Relaxed structures: GaAs/InP on In0.25Ga0.75As(001)

Each layer is strained to the substrate's lattice, and an alloy is one quasirandom cell.

A superlattice of the two layers (As6Ga6In6P6), relaxed in r2SCAN:
24
Lattice="4.0729 0 0 0 4.0729 0 0 0 34.7218" pbc="T T T"
Ga 0 0 0.693
As 2.037 0 2.08
Ga 2.037 2.036 3.466
As 0 2.036 4.855
Ga 0 0 6.244
As 2.037 0 7.632
Ga 2.036 2.036 9.021
As 0 2.036 10.408
Ga 0 0 11.797
As 2.036 0 13.184
Ga 2.036 2.036 14.573
As 0 2.036 15.948
In 0 0 17.565
P 2.036 0 19.069
In 2.036 2.036 20.576
P 0 2.036 22.08
In 0 0 23.586
P 2.036 0 25.091
In 2.036 2.037 26.596
P 0 2.037 28.102
In 0 0 29.608
P 2.036 0 31.113
In 2.036 2.036 32.618
P 0 2.036 34.136
